Relaxed structures from a DFT study of S at the coincidence interface of Cu(111) with N-terminated wurtzite AlN(000-1)

They can include metastable forms and reference structures, such as a clean host or a free molecule. Learned potentials proposed many of the starting structures, and made any amorphous part.

A slab (Al36Cu87N36S, net moment 5.9 μB), relaxed in r2SCAN with the first 31 atoms held:
160
Lattice="8.849 2.1896 0 -6.3207 6.5687 0 0 0 35.87" pbc="T T F"
N 1.267 1.196 14.029
N 4.219 1.945 14.029
N 7.164 2.667 14.021
N -0.851 3.387 14.015
N 2.095 4.127 14.029
N 5.051 4.865 14.015
N -2.94 5.584 14.015
N -0.003 6.316 14.021
N 2.949 7.043 14.021
Al 0.829 2.896 14.648
Al 3.787 3.656 14.648
Al -3.355 7.284 14.648
Al -4.211 4.38 14.658
Al 6.729 4.367 14.658
Al -1.257 5.089 14.658
Al 1.676 5.836 14.672
Al -0.412 8.021 14.672
Al 2.525 8.737 14.672
Cu -0.004 0.984 17.049
Cu 6.314 3.134 16.995
Cu -1.249 3.168 16.955
Cu -2.552 5.348 16.955
Cu 0.017 5.346 16.995
Cu 2.546 5.334 17.049
Cu 5.061 5.319 16.955
Cu -5.071 5.355 16.995
Cu -1.282 7.519 17.049
Cu 1.263 7.531 16.978
Cu 2.513 0.97 17.111
Cu 3.792 3.136 17.111
Cu 1.276 3.161 17.111
N 0.842 2.909 6.502
N 4.634 6.559 6.502
N -0.423 8.018 6.501
N 3.791 3.639 6.729
N 6.741 4.369 6.729
N -1.265 5.098 6.729
N 1.684 5.828 6.728
N -3.372 7.289 6.729
N 2.527 8.749 6.728
Al 1.244 1.284 7.069
Al 4.29 1.914 7.068
Al 7.104 2.61 7.066
Al -0.767 3.373 7.067
Al 2.048 4.07 7.069
Al 5.036 4.933 7.067
Al -3.008 5.53 7.067
Al -0.02 6.393 7.066
Al 3.025 7.023 7.066
N 1.265 1.201 9.017
N 4.208 1.938 9.017
N 7.166 2.669 9.015
N -0.848 3.396 9.016
N 2.109 4.129 9.017
N 5.055 4.851 9.016
N -2.946 5.59 9.016
N 0.001 6.311 9.015
N 2.943 7.047 9.015
Al 0.842 2.908 9.585
Al 3.79 3.639 9.596
Al 6.74 4.368 9.592
Al -1.264 5.098 9.592
Al 1.685 5.829 9.594
Al 4.634 6.56 9.58
Al -3.372 7.289 9.596
Al -0.423 8.018 9.583
Al 2.527 8.748 9.594
N 0.842 2.907 11.512
N 3.789 3.64 11.519
N 6.738 4.367 11.511
N -1.262 5.097 11.512
N 1.685 5.829 11.515
N 4.634 6.562 11.505
N -3.37 7.29 11.519
N -0.423 8.017 11.508
N 2.526 8.749 11.515
Al 1.263 1.203 12.104
Al 4.216 1.938 12.104
Al 7.161 2.665 12.099
Al -0.847 3.392 12.093
Al 2.102 4.127 12.104
Al 5.054 4.86 12.094
Al -2.947 5.584 12.094
Al 0 6.315 12.099
Al 2.949 7.046 12.099
Cu -0.011 2.423 19.118
Cu 5.063 2.406 19.133
Cu 7.577 2.408 19.108
Cu -3.806 4.601 19.066
Cu -1.271 4.614 19.064
Cu 1.262 4.622 19.135
Cu 3.795 4.611 19.119
Cu 6.323 4.602 19.062
Cu -5.077 6.788 19.132
Cu -2.534 6.786 19.119
Cu 0.001 6.796 19.109
Cu 2.517 6.801 19.111
Cu 2.524 2.417 19.161
Cu -2.538 3.87 21.13
Cu -1.278 1.68 21.157
Cu 1.252 1.682 21.187
Cu 3.784 1.676 21.189
Cu 6.312 1.677 21.178
Cu -0.015 3.873 21.164
Cu 2.52 3.879 21.191
Cu 5.051 3.876 21.16
Cu -3.799 6.057 21.166
Cu -1.27 6.053 21.162
Cu 1.254 6.067 21.183
Cu 3.782 6.07 21.164
Cu 2.514 8.252 21.182
Cu -0.017 0.955 23.243
Cu -1.281 3.137 23.217
Cu 1.254 3.143 23.241
Cu 3.788 3.134 23.239
Cu 6.306 3.137 23.224
Cu -5.073 5.334 23.236
Cu -2.541 5.319 23.223
Cu -0.011 5.326 23.235
Cu 2.517 5.337 23.245
Cu 5.042 5.331 23.213
Cu -1.28 7.508 23.233
Cu 1.248 7.521 23.247
Cu 2.507 0.942 23.256
Cu -0.009 2.422 25.294
Cu 2.514 2.403 25.303
Cu 5.055 2.385 25.3
Cu 7.569 2.406 25.301
Cu -3.818 4.591 25.28
Cu -1.266 4.596 25.29
Cu 1.25 4.62 25.317
Cu 3.773 4.592 25.286
Cu 6.302 4.596 25.265
Cu -5.101 6.775 25.333
Cu -2.548 6.769 25.296
Cu -0.009 6.766 25.307
Cu 2.491 6.784 25.316
Cu 6.331 1.622 27.332
Cu -1.269 1.699 27.327
Cu 3.801 1.658 27.337
Cu -2.532 3.876 27.313
Cu 2.504 3.881 27.319
Cu 5.058 3.855 27.328
Cu -1.275 6.028 27.35
Cu 3.766 6.05 27.31
Cu 1.223 1.668 27.37
Cu 0.013 3.911 27.362
Cu -3.856 6.055 27.35
Cu 2.46 8.245 27.406
Cu 2.254 5.458 29.17
Cu 2.576 0.962 29.345
Cu 1.245 3.133 29.305
Cu -1.306 3.179 29.293
Cu 3.729 3.204 29.344
Cu -2.622 5.331 29.333
Cu 5.007 5.324 29.337
Cu 6.31 3.147 29.356
Cu -5.115 5.325 29.375
Cu -1.258 7.523 29.36
S 1.238 7.586 29.374

A slab (Al36Cu88N36, net moment 5.9 μB), relaxed in r2SCAN with the first 31 atoms held:
160
Lattice="8.849 2.1896 0 -6.3207 6.5687 0 0 0 35.87" pbc="T T F"
N 1.267 1.196 14.029
N 4.219 1.945 14.029
N 7.164 2.667 14.021
N -0.851 3.387 14.015
N 2.095 4.127 14.029
N 5.051 4.865 14.015
N -2.94 5.584 14.015
N -0.003 6.316 14.021
N 2.949 7.043 14.021
Al 0.829 2.896 14.648
Al 3.787 3.656 14.648
Al -3.355 7.284 14.648
Al -4.211 4.38 14.658
Al 6.729 4.367 14.658
Al -1.257 5.089 14.658
Al 1.676 5.836 14.672
Al -0.412 8.021 14.672
Al 2.525 8.737 14.672
Cu -0.004 0.984 17.049
Cu 6.314 3.134 16.995
Cu -1.249 3.168 16.955
Cu -2.552 5.348 16.955
Cu 0.017 5.346 16.995
Cu 2.546 5.334 17.049
Cu 5.061 5.319 16.955
Cu -5.071 5.355 16.995
Cu -1.282 7.519 17.049
Cu 1.263 7.531 16.978
Cu 2.513 0.97 17.111
Cu 3.792 3.136 17.111
Cu 1.276 3.161 17.111
N 0.842 2.909 6.502
N 4.634 6.559 6.502
N -0.423 8.018 6.501
N 3.791 3.639 6.729
N 6.741 4.369 6.729
N -1.265 5.098 6.729
N 1.684 5.828 6.728
N -3.372 7.289 6.729
N 2.527 8.748 6.728
Al 1.244 1.284 7.069
Al 4.29 1.914 7.069
Al 7.104 2.61 7.066
Al -0.767 3.373 7.067
Al 2.048 4.07 7.069
Al 5.036 4.933 7.067
Al -3.008 5.53 7.067
Al -0.02 6.393 7.066
Al 3.025 7.023 7.066
N 1.265 1.201 9.017
N 4.208 1.938 9.017
N 7.166 2.669 9.015
N -0.848 3.396 9.016
N 2.109 4.129 9.018
N 5.055 4.851 9.016
N -2.946 5.59 9.016
N 0.001 6.311 9.015
N 2.943 7.047 9.015
Al 0.842 2.908 9.585
Al 3.79 3.639 9.596
Al 6.74 4.368 9.592
Al -1.264 5.098 9.592
Al 1.685 5.829 9.594
Al 4.634 6.56 9.58
Al -3.372 7.289 9.596
Al -0.423 8.018 9.583
Al 2.527 8.748 9.594
N 0.842 2.907 11.512
N 3.789 3.64 11.519
N 6.738 4.367 11.511
N -1.262 5.097 11.512
N 1.685 5.829 11.515
N 4.634 6.562 11.505
N -3.37 7.29 11.519
N -0.423 8.017 11.508
N 2.526 8.749 11.515
Al 1.263 1.203 12.104
Al 4.216 1.938 12.104
Al 7.161 2.665 12.099
Al -0.847 3.392 12.094
Al 2.102 4.127 12.104
Al 5.054 4.86 12.094
Al -2.947 5.584 12.094
Al -0.001 6.315 12.099
Al 2.949 7.046 12.099
Cu -0.012 2.426 19.119
Cu 5.065 2.409 19.131
Cu 7.578 2.411 19.108
Cu -3.806 4.604 19.066
Cu -1.271 4.617 19.064
Cu 1.261 4.627 19.133
Cu 3.795 4.614 19.119
Cu 6.323 4.605 19.064
Cu -5.077 6.792 19.132
Cu -2.534 6.788 19.121
Cu 0.001 6.8 19.11
Cu 2.517 6.804 19.113
Cu 2.524 2.42 19.162
Cu -2.539 3.874 21.131
Cu -1.28 1.684 21.157
Cu 1.25 1.685 21.186
Cu 3.788 1.681 21.185
Cu 6.314 1.681 21.177
Cu -0.015 3.878 21.164
Cu 2.517 3.887 21.188
Cu 5.048 3.88 21.161
Cu -3.802 6.06 21.166
Cu -1.27 6.055 21.164
Cu 1.253 6.072 21.186
Cu 3.783 6.074 21.165
Cu 2.512 8.256 21.183
Cu -0.018 0.965 23.244
Cu 2.515 0.95 23.244
Cu -1.282 3.146 23.22
Cu 3.78 3.145 23.232
Cu 6.304 3.145 23.222
Cu 1.249 3.151 23.238
Cu -5.072 5.34 23.237
Cu -2.543 5.322 23.227
Cu -0.012 5.331 23.243
Cu 2.513 5.344 23.247
Cu 5.041 5.336 23.218
Cu -1.278 7.512 23.23
Cu 1.248 7.529 23.249
Cu -0.013 2.43 25.302
Cu 2.506 2.408 25.292
Cu 5.039 2.4 25.275
Cu 7.567 2.416 25.297
Cu -3.823 4.592 25.29
Cu -1.269 4.603 25.302
Cu 1.247 4.624 25.327
Cu 3.763 4.603 25.288
Cu 6.305 4.6 25.273
Cu -5.081 6.791 25.309
Cu -2.536 6.769 25.296
Cu -0.005 6.778 25.31
Cu 2.489 6.796 25.311
Cu 3.773 1.652 27.316
Cu 6.304 1.664 27.308
Cu -2.531 3.872 27.324
Cu 2.501 3.859 27.327
Cu 5.034 3.871 27.313
Cu -3.827 6.048 27.341
Cu 3.723 6.055 27.323
Cu -1.265 1.67 27.351
Cu 1.22 1.667 27.375
Cu 0.007 3.896 27.379
Cu -1.208 6.037 27.377
Cu 2.49 8.263 27.368
Cu 1.185 7.296 29.163
Cu 2.526 0.919 29.35
Cu -1.296 3.133 29.309
Cu 1.261 3.122 29.328
Cu 6.295 3.081 29.315
Cu -2.578 5.314 29.342
Cu 2.535 5.275 29.319
Cu -1.299 7.513 29.334
Cu 3.74 7.459 29.333
Cu 3.766 3.113 29.364
Cu 5.051 5.294 29.356

A slab (Al36Cu87N36S, net moment 5.9 μB), relaxed in r2SCAN with the first 31 atoms held:
160
Lattice="8.849 2.1896 0 -6.3207 6.5687 0 0 0 35.87" pbc="T T F"
N 1.267 1.196 14.029
N 4.219 1.945 14.029
N 7.164 2.667 14.021
N -0.851 3.387 14.015
N 2.095 4.127 14.029
N 5.051 4.865 14.015
N -2.94 5.584 14.015
N -0.003 6.316 14.021
N 2.949 7.043 14.021
Al 0.829 2.896 14.648
Al 3.787 3.656 14.648
Al -3.355 7.284 14.648
Al -4.211 4.38 14.658
Al 6.729 4.367 14.658
Al -1.257 5.089 14.658
Al 1.676 5.836 14.672
Al -0.412 8.021 14.672
Al 2.525 8.737 14.672
Cu -0.004 0.984 17.049
Cu 6.314 3.134 16.995
Cu -1.249 3.168 16.955
Cu -2.552 5.348 16.955
Cu 0.017 5.346 16.995
Cu 2.546 5.334 17.049
Cu 5.061 5.319 16.955
Cu -5.071 5.355 16.995
Cu -1.282 7.519 17.049
Cu 1.263 7.531 16.978
Cu 2.513 0.97 17.111
Cu 3.792 3.136 17.111
Cu 1.276 3.161 17.111
N 0.842 2.909 6.502
N 4.634 6.559 6.502
N -0.423 8.018 6.501
N 3.791 3.639 6.729
N 6.741 4.369 6.729
N -1.265 5.098 6.729
N 1.684 5.828 6.728
N -3.372 7.289 6.729
N 2.527 8.748 6.728
Al 1.244 1.284 7.069
Al 4.29 1.914 7.068
Al 7.104 2.61 7.066
Al -0.766 3.373 7.067
Al 2.047 4.07 7.069
Al 5.036 4.933 7.067
Al -3.009 5.53 7.067
Al -0.021 6.393 7.066
Al 3.025 7.023 7.066
N 1.265 1.201 9.017
N 4.208 1.938 9.017
N 7.166 2.669 9.015
N -0.848 3.396 9.016
N 2.109 4.129 9.017
N 5.055 4.851 9.016
N -2.947 5.59 9.016
N 0.001 6.31 9.015
N 2.943 7.047 9.015
Al 0.842 2.908 9.585
Al 3.79 3.639 9.596
Al 6.74 4.368 9.592
Al -1.264 5.098 9.592
Al 1.684 5.829 9.594
Al 4.633 6.56 9.58
Al -3.372 7.289 9.596
Al -0.423 8.018 9.583
Al 2.527 8.748 9.594
N 0.842 2.907 11.512
N 3.789 3.64 11.519
N 6.737 4.367 11.511
N -1.262 5.097 11.512
N 1.685 5.829 11.515
N 4.634 6.562 11.505
N -3.37 7.29 11.519
N -0.423 8.017 11.508
N 2.526 8.749 11.515
Al 1.263 1.203 12.104
Al 4.216 1.938 12.104
Al 7.161 2.665 12.099
Al -0.847 3.392 12.094
Al 2.102 4.127 12.104
Al 5.054 4.86 12.094
Al -2.947 5.584 12.094
Al 0 6.315 12.099
Al 2.949 7.046 12.099
Cu -0.011 2.425 19.12
Cu 5.067 2.407 19.131
Cu 7.58 2.413 19.112
Cu -3.805 4.601 19.065
Cu -1.268 4.615 19.068
Cu 1.261 4.626 19.133
Cu 3.796 4.61 19.118
Cu 6.325 4.604 19.063
Cu -5.077 6.789 19.131
Cu -2.533 6.785 19.115
Cu 0.003 6.801 19.11
Cu 2.517 6.802 19.11
Cu 2.522 2.417 19.161
Cu -2.536 3.869 21.134
Cu -1.277 1.69 21.17
Cu 1.246 1.68 21.188
Cu 3.79 1.678 21.179
Cu 6.321 1.683 21.181
Cu -0.012 3.875 21.172
Cu 2.519 3.88 21.182
Cu 5.056 3.876 21.161
Cu -3.797 6.054 21.157
Cu -1.265 6.055 21.159
Cu 1.254 6.07 21.185
Cu 3.784 6.067 21.161
Cu 2.516 8.253 21.181
Cu 2.516 0.942 23.228
Cu 1.252 3.14 23.244
Cu 3.783 3.136 23.223
Cu 6.311 3.144 23.238
Cu -1.275 3.151 23.245
Cu -5.065 5.333 23.225
Cu -2.532 5.323 23.217
Cu 2.514 5.334 23.233
Cu 5.048 5.327 23.215
Cu -1.27 7.514 23.227
Cu -0.022 0.953 23.252
Cu -0.01 5.333 23.25
Cu 1.252 7.526 23.257
Cu -0.022 2.412 25.312
Cu 2.516 2.389 25.29
Cu 5.047 2.403 25.285
Cu 7.555 2.417 25.335
Cu -3.798 4.584 25.267
Cu -1.268 4.613 25.335
Cu 1.249 4.59 25.307
Cu 3.777 4.586 25.268
Cu 6.314 4.604 25.295
Cu -5.081 6.777 25.294
Cu -2.535 6.767 25.278
Cu -0.011 6.796 25.326
Cu 2.518 6.784 25.289
Cu 1.234 1.661 27.336
Cu 3.784 1.65 27.299
Cu 2.529 3.839 27.332
Cu 5.066 3.881 27.319
Cu -3.824 6.029 27.308
Cu 3.788 6.043 27.298
Cu -1.298 1.699 27.428
Cu 6.287 1.717 27.414
Cu -2.5 3.867 27.365
Cu -0.021 3.865 27.423
Cu 1.259 6.017 27.356
Cu -1.231 6.056 27.401
Cu 2.464 8.222 27.358
Cu 0.064 0.875 29.33
Cu 1.352 3.067 29.325
Cu 3.877 3.077 29.343
Cu 2.573 5.247 29.331
Cu -2.595 5.351 29.345
Cu 5.036 5.361 29.291
Cu 2.512 0.915 29.405
Cu 1.207 7.432 29.365
Cu 3.731 7.468 29.376
S -1.373 7.431 29.467

A slab (Al36Cu87N36S, net moment 5.9 μB), relaxed in r2SCAN with the first 31 atoms held:
160
Lattice="8.849 2.1896 0 -6.3207 6.5687 0 0 0 35.87" pbc="T T F"
N 1.267 1.196 14.029
N 4.219 1.945 14.029
N 7.164 2.667 14.021
N -0.851 3.387 14.015
N 2.095 4.127 14.029
N 5.051 4.865 14.015
N -2.94 5.584 14.015
N -0.003 6.316 14.021
N 2.949 7.043 14.021
Al 0.829 2.896 14.648
Al 3.787 3.656 14.648
Al -3.355 7.284 14.648
Al -4.211 4.38 14.658
Al 6.729 4.367 14.658
Al -1.257 5.089 14.658
Al 1.676 5.836 14.672
Al -0.412 8.021 14.672
Al 2.525 8.737 14.672
Cu -0.004 0.984 17.049
Cu 6.314 3.134 16.995
Cu -1.249 3.168 16.955
Cu -2.552 5.348 16.955
Cu 0.017 5.346 16.995
Cu 2.546 5.334 17.049
Cu 5.061 5.319 16.955
Cu -5.071 5.355 16.995
Cu -1.282 7.519 17.049
Cu 1.263 7.531 16.978
Cu 2.513 0.97 17.111
Cu 3.792 3.136 17.111
Cu 1.276 3.161 17.111
N 0.842 2.909 6.501
N 4.634 6.559 6.501
N -0.423 8.018 6.5
N 3.791 3.639 6.728
N 6.741 4.369 6.728
N -1.265 5.098 6.728
N 1.684 5.828 6.727
N -3.372 7.288 6.728
N 2.527 8.748 6.727
Al 1.244 1.284 7.068
Al 4.29 1.914 7.067
Al 7.104 2.61 7.065
Al -0.766 3.373 7.066
Al 2.048 4.07 7.068
Al 5.036 4.934 7.066
Al -3.008 5.53 7.066
Al -0.02 6.393 7.065
Al 3.025 7.023 7.065
N 1.265 1.201 9.017
N 4.208 1.938 9.016
N 7.166 2.669 9.014
N -0.848 3.396 9.016
N 2.109 4.129 9.017
N 5.055 4.851 9.015
N -2.946 5.59 9.015
N 0.001 6.31 9.014
N 2.943 7.047 9.014
Al 0.842 2.908 9.584
Al 3.79 3.639 9.596
Al 6.74 4.368 9.591
Al -1.264 5.098 9.591
Al 1.685 5.829 9.594
Al 4.634 6.56 9.579
Al -3.372 7.289 9.596
Al -0.423 8.018 9.582
Al 2.527 8.748 9.594
N 0.842 2.907 11.512
N 3.789 3.64 11.518
N 6.738 4.367 11.511
N -1.262 5.097 11.511
N 1.685 5.829 11.515
N 4.634 6.562 11.504
N -3.37 7.29 11.519
N -0.423 8.017 11.508
N 2.526 8.748 11.514
Al 1.263 1.203 12.103
Al 4.216 1.938 12.104
Al 7.161 2.665 12.099
Al -0.847 3.392 12.093
Al 2.102 4.127 12.104
Al 5.054 4.86 12.093
Al -2.947 5.584 12.093
Al -0.001 6.315 12.099
Al 2.949 7.046 12.099
Cu -0.011 2.421 19.12
Cu 5.065 2.405 19.133
Cu 7.579 2.406 19.107
Cu -3.804 4.6 19.062
Cu -1.268 4.613 19.063
Cu 1.26 4.62 19.134
Cu 3.796 4.608 19.12
Cu 6.324 4.6 19.063
Cu -5.076 6.787 19.13
Cu -2.534 6.784 19.119
Cu 0.002 6.797 19.111
Cu 2.517 6.8 19.105
Cu 2.523 2.414 19.165
Cu -2.537 3.871 21.127
Cu -1.281 1.675 21.157
Cu 1.248 1.675 21.19
Cu 3.79 1.674 21.19
Cu 6.317 1.677 21.181
Cu -0.015 3.871 21.168
Cu 2.52 3.875 21.188
Cu 5.051 3.877 21.164
Cu -3.799 6.054 21.163
Cu -1.268 6.054 21.16
Cu 1.258 6.065 21.18
Cu 3.785 6.069 21.157
Cu 2.516 8.245 21.178
Cu -0.027 0.94 23.242
Cu 2.516 0.947 23.245
Cu -1.286 3.127 23.218
Cu 1.251 3.136 23.237
Cu 3.786 3.134 23.239
Cu 6.304 3.135 23.23
Cu -5.068 5.332 23.233
Cu -2.538 5.322 23.215
Cu -0.006 5.329 23.236
Cu 2.523 5.331 23.235
Cu 5.045 5.335 23.217
Cu -1.267 7.506 23.24
Cu 1.251 7.515 23.249
Cu -0.014 2.396 25.282
Cu 2.538 2.405 25.315
Cu 5.033 2.371 25.307
Cu 7.538 2.392 25.319
Cu -3.801 4.606 25.285
Cu -1.278 4.576 25.262
Cu 1.253 4.6 25.293
Cu 3.782 4.58 25.29
Cu 6.284 4.577 25.291
Cu -5.073 6.787 25.301
Cu -2.531 6.794 25.291
Cu -0.01 6.786 25.332
Cu 2.515 6.778 25.294
Cu -1.284 1.662 27.326
Cu 1.298 1.697 27.315
Cu -2.543 3.83 27.322
Cu 5.005 3.787 27.326
Cu 0.018 3.861 27.335
Cu -1.251 6.002 27.298
Cu 3.79 6.048 27.32
Cu -3.764 6.091 27.314
Cu 2.496 8.246 27.336
Cu 2.471 3.931 27.359
Cu 1.227 6.074 27.442
Cu 6.218 1.625 27.468
Cu 2.651 2.391 29.221
Cu -2.413 6.862 29.236
Cu 0.069 2.406 29.312
Cu -1.275 4.564 29.281
Cu 3.871 4.668 29.343
Cu -4.993 6.837 29.347
Cu 2.678 6.843 29.329
Cu 7.661 2.408 29.383
S 4.988 2.534 29.446
Cu 6.395 4.597 29.409
Cu -3.712 4.669 29.358

A slab (Al36Cu88N36, net moment 5.9 μB), relaxed in r2SCAN with the first 31 atoms held:
160
Lattice="8.849 2.1896 0 -6.3207 6.5687 0 0 0 35.87" pbc="T T F"
N 1.267 1.196 14.029
N 4.219 1.945 14.029
N 7.164 2.667 14.021
N -0.851 3.387 14.015
N 2.095 4.127 14.029
N 5.051 4.865 14.015
N -2.94 5.584 14.015
N -0.003 6.316 14.021
N 2.949 7.043 14.021
Al 0.829 2.896 14.648
Al 3.787 3.656 14.648
Al -3.355 7.284 14.648
Al -4.211 4.38 14.658
Al 6.729 4.367 14.658
Al -1.257 5.089 14.658
Al 1.676 5.836 14.672
Al -0.412 8.021 14.672
Al 2.525 8.737 14.672
Cu -0.004 0.984 17.049
Cu 6.314 3.134 16.995
Cu -1.249 3.168 16.955
Cu -2.552 5.348 16.955
Cu 0.017 5.346 16.995
Cu 2.546 5.334 17.049
Cu 5.061 5.319 16.955
Cu -5.071 5.355 16.995
Cu -1.282 7.519 17.049
Cu 1.263 7.531 16.978
Cu 2.513 0.97 17.111
Cu 3.792 3.136 17.111
Cu 1.276 3.161 17.111
N 0.842 2.909 6.502
N 4.634 6.559 6.502
N -0.423 8.018 6.501
N 3.791 3.639 6.729
N 6.741 4.369 6.729
N -1.265 5.098 6.729
N 1.684 5.828 6.728
N -3.372 7.288 6.729
N 2.527 8.748 6.728
Al 1.244 1.284 7.069
Al 4.289 1.914 7.069
Al 7.104 2.61 7.066
Al -0.767 3.373 7.068
Al 2.048 4.07 7.069
Al 5.036 4.933 7.067
Al -3.008 5.53 7.067
Al -0.02 6.393 7.066
Al 3.025 7.023 7.066
N 1.265 1.201 9.017
N 4.208 1.938 9.017
N 7.166 2.669 9.015
N -0.848 3.396 9.016
N 2.109 4.129 9.018
N 5.055 4.851 9.016
N -2.947 5.59 9.016
N 0.001 6.31 9.015
N 2.943 7.047 9.015
Al 0.842 2.908 9.585
Al 3.79 3.639 9.596
Al 6.74 4.368 9.592
Al -1.264 5.098 9.592
Al 1.684 5.829 9.595
Al 4.634 6.56 9.58
Al -3.372 7.289 9.596
Al -0.423 8.018 9.583
Al 2.527 8.748 9.594
N 0.842 2.907 11.512
N 3.789 3.64 11.519
N 6.738 4.367 11.512
N -1.262 5.097 11.512
N 1.685 5.829 11.515
N 4.634 6.562 11.505
N -3.37 7.29 11.519
N -0.423 8.017 11.508
N 2.526 8.748 11.515
Al 1.263 1.204 12.104
Al 4.216 1.938 12.104
Al 7.161 2.665 12.099
Al -0.847 3.392 12.094
Al 2.102 4.127 12.104
Al 5.054 4.86 12.094
Al -2.947 5.584 12.094
Al -0.001 6.315 12.099
Al 2.949 7.046 12.099
Cu -0.008 2.422 19.12
Cu 5.068 2.408 19.134
Cu 7.582 2.41 19.107
Cu -3.8 4.603 19.065
Cu -1.266 4.616 19.065
Cu 1.264 4.623 19.133
Cu 3.799 4.609 19.12
Cu 6.326 4.603 19.064
Cu -5.072 6.789 19.133
Cu -2.53 6.788 19.122
Cu 0.004 6.8 19.108
Cu 2.521 6.802 19.107
Cu 2.528 2.416 19.164
Cu -2.532 3.874 21.131
Cu -1.278 1.681 21.159
Cu 1.256 1.679 21.19
Cu 3.795 1.679 21.193
Cu 6.32 1.68 21.181
Cu -0.009 3.872 21.166
Cu 2.524 3.879 21.188
Cu 5.054 3.88 21.165
Cu -3.793 6.058 21.167
Cu -1.26 6.056 21.163
Cu 1.262 6.069 21.175
Cu 3.79 6.071 21.158
Cu 2.519 8.251 21.177
Cu -0.016 0.951 23.235
Cu 2.526 0.951 23.249
Cu -1.275 3.14 23.224
Cu 1.26 3.141 23.243
Cu 3.792 3.138 23.244
Cu 6.308 3.142 23.229
Cu -5.063 5.337 23.23
Cu -2.529 5.328 23.222
Cu 0.004 5.325 23.236
Cu 2.526 5.334 23.234
Cu 5.051 5.34 23.218
Cu -1.263 7.51 23.245
Cu 1.256 7.517 23.243
Cu -0.008 2.41 25.289
Cu 2.544 2.404 25.323
Cu 5.043 2.381 25.311
Cu 7.562 2.4 25.291
Cu -3.802 4.608 25.282
Cu -1.266 4.599 25.287
Cu 1.267 4.595 25.309
Cu 3.788 4.585 25.287
Cu 6.302 4.593 25.282
Cu -5.065 6.796 25.295
Cu -2.528 6.798 25.309
Cu -0.005 6.775 25.317
Cu 2.517 6.782 25.291
Cu -1.289 1.669 27.322
Cu 1.276 1.69 27.325
Cu 5.025 3.816 27.323
Cu -2.536 3.862 27.316
Cu 3.78 6.034 27.33
Cu -3.781 6.074 27.32
Cu 2.52 8.239 27.331
Cu 6.296 1.632 27.38
Cu 0.017 3.877 27.364
Cu 2.499 3.882 27.372
Cu -1.25 6.065 27.359
Cu 1.241 6.054 27.424
Cu 0.004 2.39 29.329
Cu 2.592 2.371 29.27
Cu 5.041 2.402 29.318
Cu 7.597 2.403 29.342
Cu -1.319 4.565 29.309
Cu 3.825 4.591 29.34
Cu -2.517 6.814 29.286
Cu 2.624 6.833 29.337
Cu -3.775 4.607 29.372
Cu 6.324 4.573 29.37
Cu -5.03 6.814 29.367
